Crystal record: Cs2LiGaCl6 (P-3m1)

Cs2LiGaCl6 was derived from Cs2LiAlCl6 (P-3m1; itself a constructed crystal) by replacing Al by Ga.

The geometry is from r2SCAN (our DFT code, 500 eV cutoff) under symmetry constraints. Single-point runs followed with the hybrid HSE06 (VASP). Values from PBEsol (our DFT code) and the machine-learned potential PET-OMat-S follow a separate relaxation.

Computing times, on virtual CPUs of a shared AMD EPYC server
Method | k-points | One run
r2SCAN (our DFT code) | 4×4×4 | 25 s on 1 CPU
PBEsol (our DFT code) | 4×4×4 | 15 s on 1 CPU
r2SCAN+SOC (VASP) | 4×4×4 | not given
r2SCAN-L (VASP) | 4×4×4 | not given
HSEsol (VASP) | 2×2×2 | not given
HSE06 (VASP) | 2×2×2 | not given
PET-OMat-S | n/a | under 1 s on 1 CPU
One run is the wall time to compute the 10-atom cell from scratch, at fixed geometry with those k-points, plus any analysis of its bands, orbitals and charges, which differs between methods.

Property | Method and value
Band gap (eV) | r2SCAN gives 4.02, HSE06 gives 4.94, PBEsol gives 3.42
Formation energy (eV/atom) | r2SCAN gives −1.932, PBEsol gives −1.736, PET-OMat-S gives −1.825
Volume per atom (Å³) | r2SCAN gives 27.63, PBEsol gives 26.72, PET-OMat-S gives 29.43
Mean static permittivity | r2SCAN gives 7.1, PBEsol gives 8.0
Bulk modulus (GPa) | PBEsol gives 14, PET-OMat-S gives 11
Harmonic-mean electron mass (m_e) | r2SCAN gives 0.845, PBEsol gives 0.746
Harmonic-mean hole mass (m_e) | r2SCAN gives 2.14, PBEsol gives 1.94
Long-wavelength refractive index | r2SCAN gives 1.67, PBEsol gives 1.74

In r2SCAN the gap is direct; the valence edge is mainly Cl p; the conduction edge is mainly Ga s and Cl p.

At 0 K, r2SCAN finds no imaginary vibration at the zone centre.

The crystal is trigonal (P-3m1). Its primitive cell in POSCAR format:
Cs2LiGaCl6
1.0
7.2464 0 0
-3.6232 6.2755 0
0 0 6.0759
Li Ga Cl Cs
1 1 6 2
Direct
0 0 0
0 0 0.5
0.3072 0.1536 0.7306
0.6928 0.8464 0.2694
0.8464 0.1536 0.7306
0.1536 0.8464 0.2694
0.8464 0.6928 0.7306
0.1536 0.3072 0.2694
0.6667 0.3333 0.248
0.3333 0.6667 0.752